Relaxed structures: Cmc21 Bi2GeO5(100) on P2/c Lu2WO6(100)

2 cells of Bi2GeO5(100) on 1 of Lu2WO6(100), with [001] along [010]; the film is strained by +1.3% and −2.8% in the plane and +0.5% along its normal. The learned potential PET-MAD placed the film on the substrate, for up to three pairs of terminations. DFT then relaxed up to 6 Å on each side of the interface, with the rest of the substrate held and the rest of the film rigid, and the same atoms of each slab alone.

The interface (24 Bi, 12 Ge, 24 Lu, 132 O and 12 W atoms), relaxed in r2SCAN+rVV10:
204
Lattice="5.2086 0 0 0 11.1055 0 0 0 60.48" pbc="T T F"
O 4.827 1.663 7.39
O 0.632 6.899 7.357
Lu 1.063 3.224 7.973
O 3.104 10.812 8.183
O 2.074 5.017 8.406
W 4.008 1.035 8.891
W 1.251 6.793 8.946
O 2.671 2.423 8.952
O 2.708 7.952 9.036
O 5.172 2.927 9.66
O 0.293 8.325 9.688
Lu 1.792 9.831 9.716
O 0.232 0.312 9.794
Lu 3.547 4.454 9.9
O 5.096 5.864 9.936
O 2.907 0.546 10.671
O 2.461 6.074 10.807
Lu 4.005 7.578 11.087
Lu 1.265 1.981 11.223
O 2.772 3.5 11.636
O 2.453 9.113 11.615
O 5.092 9.329 12.243
O 0.137 3.743 12.268
Lu 1.642 5.328 12.627
Lu 3.568 10.828 12.636
O 5.039 1.336 12.687
O 0.17 6.928 12.7
W 3.932 3.013 13.212
W 1.277 8.565 13.212
O 2.504 1.693 13.286
O 2.705 7.246 13.286
O 3.386 4.669 13.86
O 1.823 10.222 13.86
O 0.727 5.125 14.696
O 4.481 10.677 14.696
Lu 0.957 1.065 14.804
Lu 4.252 6.618 14.804
O 4.481 2.559 14.911
O 0.727 8.112 14.911
O 1.823 3.015 15.747
O 3.386 8.568 15.747
O 2.504 0.438 16.322
O 2.705 5.991 16.322
W 1.277 4.671 16.395
W 3.932 10.224 16.395
O 5.023 0.779 16.889
Lu 3.568 2.396 16.948
O 0.185 6.331 16.889
Lu 1.641 7.948 16.948
O 5.043 3.934 17.336
O 0.165 9.486 17.336
O 2.411 4.149 17.974
O 2.797 9.702 17.974
Lu 1.242 0.105 18.405
Lu 3.966 5.658 18.405
O 2.797 1.613 18.835
O 2.411 7.166 18.835
O 0.165 1.829 19.474
O 5.043 7.382 19.474
Lu 1.641 3.367 19.862
O 0.185 4.984 19.921
Lu 3.568 8.92 19.862
O 5.023 10.537 19.921
W 3.932 1.091 20.415
W 1.277 6.644 20.415
O 2.705 5.325 20.488
O 2.504 10.878 20.488
O 3.386 2.748 21.063
O 1.823 8.301 21.063
O 0.727 3.204 21.899
O 4.481 8.757 21.899
Lu 4.252 4.697 22.006
Lu 0.957 10.25 22.006
O 4.481 0.638 22.114
O 0.727 6.191 22.114
O 1.823 1.094 22.949
O 3.386 6.647 22.949
O 2.692 4.09 23.54
O 2.505 9.602 23.547
W 1.26 2.741 23.587
W 3.947 8.289 23.606
Lu 3.569 0.45 24.148
O 0.168 4.437 24.09
O 5.039 9.965 24.086
Lu 1.656 6.035 24.164
O 5.012 2.034 24.478
O 0.211 7.577 24.49
O 2.407 2.229 25.16
O 2.846 7.737 25.214
Lu 3.887 3.814 25.526
Lu 1.281 9.256 25.599
O 2.811 10.796 26.021
O 2.297 5.273 26.115
O 0.12 10.984 26.673
O 4.95 5.465 26.806
Lu 1.591 1.36 26.957
O 0.105 2.959 26.953
O 4.928 8.519 27.004
Lu 3.438 6.947 27.275
O 2.479 8.915 27.625
W 3.969 10.012 27.565
O 2.547 3.314 27.706
W 1.127 4.62 27.713
O 3.119 0.647 28.317
O 1.974 5.985 28.583
Lu 4.234 2.473 28.756
O 0.755 1.381 29.276
O 0.256 4.196 29.257
O 4.499 9.974 29.298
O 4.133 7.079 29.689
Bi 2.165 0.288 30.288
O 1.673 8.239 30.416
O 3.272 2.105 30.655
Bi 2.426 6.379 30.879
Bi 4.91 8.496 31.01
Bi 4.918 2.633 31.915
O 0.4 6.427 32.238
O 0.501 0.708 32.318
O 3.168 7.616 32.751
O 3.462 2.21 33.352
O 3.631 10.372 33.624
O 1.059 4.048 33.683
O 3.671 4.973 33.692
Ge 0.115 5.657 33.739
O 1.019 9.396 33.664
Ge 0.1 10.914 33.796
Ge 2.713 8.848 33.855
Ge 2.713 3.564 34.143
O 0.354 0.622 35.312
O 0.372 6.313 35.326
O 2.896 8.391 35.534
O 2.671 3.099 35.799
Bi 2.616 0.547 36.526
Bi 0.011 3.025 36.523
Bi 2.616 6.1 36.526
Bi 0.011 8.577 36.523
O 4.001 1.746 37.817
O 1.397 1.83 37.818
O 4.001 4.52 37.815
O 1.397 4.604 37.815
O 4.001 7.298 37.817
O 1.397 7.383 37.818
O 4.001 10.073 37.815
O 1.397 10.156 37.815
Bi 0.011 0.251 39.107
Bi 2.615 3.322 39.108
Bi 0.011 5.803 39.107
Bi 2.615 8.874 39.108
O 0.374 3.585 40.223
O 2.978 5.543 40.22
O 0.374 9.138 40.223
O 2.978 11.096 40.22
Ge 2.698 0.745 41.753
O 0.984 1.267 41.753
O 3.59 2.305 41.756
Ge 0.094 2.827 41.755
Ge 2.698 6.298 41.753
O 0.984 6.819 41.753
O 3.59 7.858 41.756
Ge 0.094 8.38 41.755
O 0.374 3.585 43.287
O 2.979 5.537 43.284
O 0.374 9.138 43.287
O 2.979 11.09 43.284
Bi 0.011 0.248 44.398
Bi 2.616 3.324 44.401
Bi 0.011 5.801 44.398
Bi 2.616 8.877 44.401
O 4.001 1.744 45.69
O 1.397 1.827 45.69
O 4.001 4.522 45.692
O 1.397 4.606 45.693
O 4.001 7.296 45.69
O 1.397 7.38 45.69
O 4.001 10.075 45.692
O 1.397 10.159 45.693
Bi 2.615 0.545 46.983
Bi 0.011 3.027 46.981
Bi 2.615 6.098 46.983
Bi 0.011 8.58 46.981
O 0.25 0.588 47.972
O 2.856 2.994 47.97
O 0.25 6.141 47.972
O 2.856 8.547 47.97
Ge 0.13 0.085 49.632
Ge 2.736 3.497 49.631
Ge 0.13 5.637 49.632
Ge 2.736 9.05 49.631
O 1.1 4.143 49.944
O 3.704 4.992 49.946
O 1.1 9.695 49.944
O 3.704 10.544 49.946
O 0.688 1.325 50.703
O 3.292 2.257 50.702
O 0.688 6.877 50.703
O 3.292 7.81 50.702
Bi 2.5 0.743 52.227
Bi 5.105 2.842 52.223
Bi 2.5 6.296 52.227
Bi 5.105 8.395 52.223
O 4.369 1.121 53.074
O 1.765 2.467 53.071
O 4.369 6.674 53.074
O 1.765 8.02 53.071

The strained slab of Cmc21 Bi2GeO5(100) alone (24 Bi, 12 Ge and 60 O atoms), relaxed in r2SCAN+rVV10:
96
Lattice="5.2086 0 0 0 11.1055 0 0 0 35.84" pbc="T T F"
O 4.367 1.096 6.639
O 1.763 2.478 6.639
O 4.367 6.648 6.638
O 1.762 8.031 6.638
Bi 2.472 0.731 7.445
Bi 5.076 2.843 7.446
Bi 2.472 6.283 7.445
Bi 5.076 8.396 7.446
O 0.685 1.334 8.995
O 3.29 2.238 8.994
O 0.685 6.887 8.995
O 3.289 7.79 8.994
O 1.083 4.149 9.727
O 3.686 4.976 9.727
O 1.082 9.701 9.727
O 3.687 10.528 9.727
Ge 0.106 0.088 10.05
Ge 2.71 3.484 10.049
Ge 0.105 5.64 10.049
Ge 2.71 9.037 10.049
O 0.203 0.573 11.716
O 2.809 2.996 11.715
O 0.204 6.127 11.715
O 2.809 8.548 11.714
Bi 2.6 0.543 12.689
Bi 5.204 3.02 12.687
Bi 2.6 6.095 12.689
Bi 5.204 8.572 12.687
O 3.985 1.741 13.98
O 1.381 1.825 13.982
O 3.985 4.515 13.979
O 1.381 4.599 13.979
O 3.985 7.293 13.98
O 1.381 7.378 13.982
O 3.985 10.068 13.979
O 1.381 10.152 13.979
Bi 5.204 0.246 15.27
Bi 2.599 3.317 15.272
Bi 5.204 5.798 15.27
Bi 2.599 8.87 15.272
O 0.358 3.581 16.387
O 2.962 5.539 16.383
O 0.358 9.133 16.387
O 2.962 11.091 16.383
Ge 2.682 0.74 17.917
O 0.968 1.262 17.916
O 3.574 2.3 17.919
Ge 0.077 2.823 17.918
Ge 2.682 6.293 17.917
O 0.968 6.815 17.916
O 3.574 7.853 17.919
Ge 0.077 8.375 17.918
O 2.963 5.532 19.447
O 2.963 11.085 19.447
O 0.358 3.581 19.45
O 0.358 9.133 19.45
Bi 5.204 0.243 20.561
Bi 2.6 3.319 20.564
Bi 5.204 5.796 20.561
Bi 2.6 8.872 20.564
O 3.985 1.739 21.853
O 1.381 1.822 21.854
O 3.985 4.517 21.855
O 1.381 4.601 21.857
O 3.985 7.291 21.853
O 1.381 7.375 21.854
O 3.985 10.07 21.855
O 1.381 10.154 21.857
Bi 2.599 0.54 23.147
Bi 5.204 3.022 23.145
Bi 2.599 6.093 23.147
Bi 5.204 8.575 23.145
O 0.234 0.583 24.135
O 2.839 2.989 24.134
O 0.234 6.136 24.135
O 2.839 8.542 24.134
Ge 0.114 0.08 25.796
Ge 2.72 3.493 25.794
Ge 0.114 5.633 25.796
Ge 2.72 9.045 25.794
O 1.084 4.138 26.107
O 3.688 4.987 26.11
O 1.084 9.691 26.107
O 3.688 10.54 26.11
O 0.672 1.32 26.867
O 3.276 2.252 26.866
O 0.672 6.873 26.867
O 3.276 7.805 26.866
Bi 2.484 0.738 28.391
Bi 5.089 2.837 28.386
Bi 2.484 6.291 28.391
Bi 5.089 8.39 28.386
O 4.353 1.117 29.238
O 1.749 2.462 29.234
O 4.353 6.669 29.238
O 1.749 8.015 29.234

The interface (24 Bi, 12 Ge, 24 Lu, 132 O and 12 W atoms), relaxed in r2SCAN+rVV10:
204
Lattice="5.2086 0 0 0 11.1055 0 0 0 60.48" pbc="T T F"
O 4.794 1.45 7.388
O 4.37 4.449 7.633
Lu 0.748 3.287 7.751
O 1.747 5.357 8.215
O 2.905 10.811 8.209
W 3.883 1.038 8.871
O 2.578 2.432 8.944
O 2.698 7.945 9.161
W 1.388 6.66 9.389
O 0.241 8.171 9.447
Lu 3.655 4.357 9.541
O 5.128 2.796 9.651
Lu 1.645 9.888 9.723
O 0.024 0.209 9.858
O 5.152 5.829 10.277
O 2.737 0.485 10.706
O 2.481 6.039 10.774
Lu 4.029 7.631 11.113
Lu 1.265 2.019 11.159
O 2.819 3.528 11.594
O 2.414 9.063 11.586
O 5.097 9.324 12.156
O 0.186 3.718 12.305
Lu 3.556 10.86 12.583
O 5.027 1.335 12.656
Lu 1.634 5.259 12.658
O 0.186 6.939 12.697
W 3.932 3.013 13.186
W 1.277 8.565 13.186
O 2.504 1.693 13.259
O 2.705 7.246 13.259
O 3.386 4.669 13.834
O 1.823 10.222 13.834
O 0.727 5.125 14.669
O 4.481 10.677 14.669
Lu 0.957 1.065 14.777
Lu 4.252 6.618 14.777
O 4.481 2.559 14.884
O 0.727 8.112 14.884
O 1.823 3.015 15.72
O 3.386 8.568 15.72
O 2.504 0.438 16.295
O 2.705 5.991 16.295
W 1.277 4.671 16.368
W 3.932 10.224 16.368
O 5.023 0.779 16.863
Lu 3.568 2.396 16.921
O 0.185 6.331 16.863
Lu 1.641 7.948 16.921
O 5.043 3.934 17.309
O 0.165 9.486 17.309
O 2.411 4.149 17.948
O 2.797 9.702 17.948
Lu 1.242 0.105 18.378
Lu 3.966 5.658 18.378
O 2.797 1.613 18.809
O 2.411 7.166 18.809
O 0.165 1.829 19.447
O 5.043 7.382 19.447
Lu 1.641 3.367 19.835
Lu 3.568 8.92 19.835
O 0.185 4.984 19.894
O 5.023 10.537 19.894
W 3.932 1.091 20.388
W 1.277 6.644 20.388
O 2.705 5.325 20.461
O 2.504 10.878 20.461
O 3.386 2.748 21.036
O 1.823 8.301 21.036
O 0.727 3.204 21.872
O 4.481 8.757 21.872
Lu 4.252 4.697 21.98
Lu 0.957 10.25 21.98
O 4.481 0.638 22.087
O 0.727 6.191 22.087
O 1.823 1.094 22.923
O 3.386 6.647 22.923
O 2.694 4.103 23.514
O 2.507 9.601 23.494
W 1.278 2.75 23.551
W 3.933 8.294 23.578
O 5.038 9.958 24.05
Lu 3.589 0.445 24.115
O 0.169 4.43 24.076
Lu 1.655 6.047 24.144
O 5.078 2.02 24.513
O 0.183 7.56 24.485
O 2.471 2.239 25.097
O 2.814 7.737 25.181
Lu 3.908 3.816 25.534
Lu 1.217 9.239 25.604
O 2.714 10.795 25.924
O 2.263 5.271 26.117
O 0.039 11.041 26.632
Lu 1.565 1.368 26.784
O 4.942 5.455 26.863
O 0.028 2.93 27.049
O 4.837 8.615 26.953
Lu 3.459 7.019 27.267
W 3.844 10.14 27.548
O 2.466 3.286 27.616
O 2.42 8.938 27.61
W 1.14 4.635 27.738
O 3.033 0.722 28.226
O 2.119 5.87 28.635
Lu 4.029 2.525 28.81
O 4.504 10.053 29.225
O 0.319 4.105 29.329
O 4.54 7.074 29.473
O 5.189 1.412 30.229
O 2.167 8.064 30.434
O 2.719 2.445 30.56
Bi 0.173 8.551 30.669
Bi 3.009 6.266 30.91
Bi 3.45 0.547 31.309
Bi 0.846 2.887 31.45
O 1.171 6.027 32.29
O 1.496 0.861 32.549
O 3.989 7.565 32.523
O 4.188 1.953 32.845
O 4.523 10.24 33.446
O 1.911 9.334 33.596
O 1.894 3.674 33.754
O 4.49 4.623 33.801
Ge 0.957 5.261 33.794
Ge 3.575 8.712 33.75
Ge 0.976 10.843 33.781
Ge 3.571 3.122 33.974
O 1.077 0.344 35.403
O 1.23 5.975 35.35
O 3.807 8.148 35.379
O 3.687 2.529 35.591
Bi 3.501 0.208 36.472
Bi 0.896 2.686 36.47
Bi 3.501 5.761 36.472
Bi 0.896 8.238 36.47
O 4.886 1.406 37.763
O 2.282 1.491 37.765
O 4.886 4.181 37.762
O 2.282 4.264 37.762
O 2.282 7.043 37.765
O 4.886 6.959 37.763
O 4.886 9.733 37.762
O 2.282 9.817 37.762
Bi 3.501 2.983 39.055
Bi 0.896 5.464 39.053
Bi 3.501 8.535 39.055
Bi 0.896 11.017 39.053
O 1.259 3.246 40.17
O 3.864 5.204 40.167
O 1.259 8.799 40.17
O 3.864 10.757 40.167
Ge 3.583 0.406 41.7
O 1.869 0.928 41.7
O 4.475 1.966 41.702
Ge 0.979 2.488 41.701
Ge 3.583 5.959 41.7
O 1.869 6.48 41.7
O 4.475 7.519 41.702
Ge 0.979 8.041 41.701
O 1.259 3.246 43.233
O 3.864 5.198 43.23
O 1.259 8.799 43.233
O 3.864 10.751 43.23
Bi 3.501 2.985 44.347
Bi 0.896 5.462 44.345
Bi 3.501 8.537 44.347
Bi 0.896 11.015 44.345
O 4.886 1.404 45.637
O 2.282 1.488 45.637
O 4.886 4.183 45.638
O 2.282 4.267 45.64
O 2.282 7.041 45.637
O 4.886 6.957 45.637
O 4.886 9.736 45.638
O 2.282 9.82 45.64
Bi 3.501 0.206 46.93
Bi 0.896 2.688 46.928
Bi 3.501 5.759 46.93
Bi 0.896 8.241 46.928
O 1.135 0.249 47.918
O 3.741 2.655 47.917
O 1.135 5.802 47.918
O 3.741 8.208 47.917
Ge 3.621 3.158 49.577
Ge 1.016 5.298 49.579
Ge 3.621 8.711 49.577
Ge 1.016 10.851 49.579
O 1.985 3.804 49.89
O 4.59 4.652 49.893
O 1.985 9.356 49.89
O 4.59 10.205 49.893
O 1.573 0.986 50.65
O 4.177 1.918 50.649
O 1.573 6.538 50.65
O 4.177 7.47 50.649
Bi 3.386 0.404 52.174
Bi 0.782 2.503 52.169
Bi 3.386 5.957 52.174
Bi 0.782 8.055 52.169
O 0.046 0.782 53.021
O 2.651 2.128 53.017
O 0.046 6.335 53.021
O 2.651 7.681 53.017
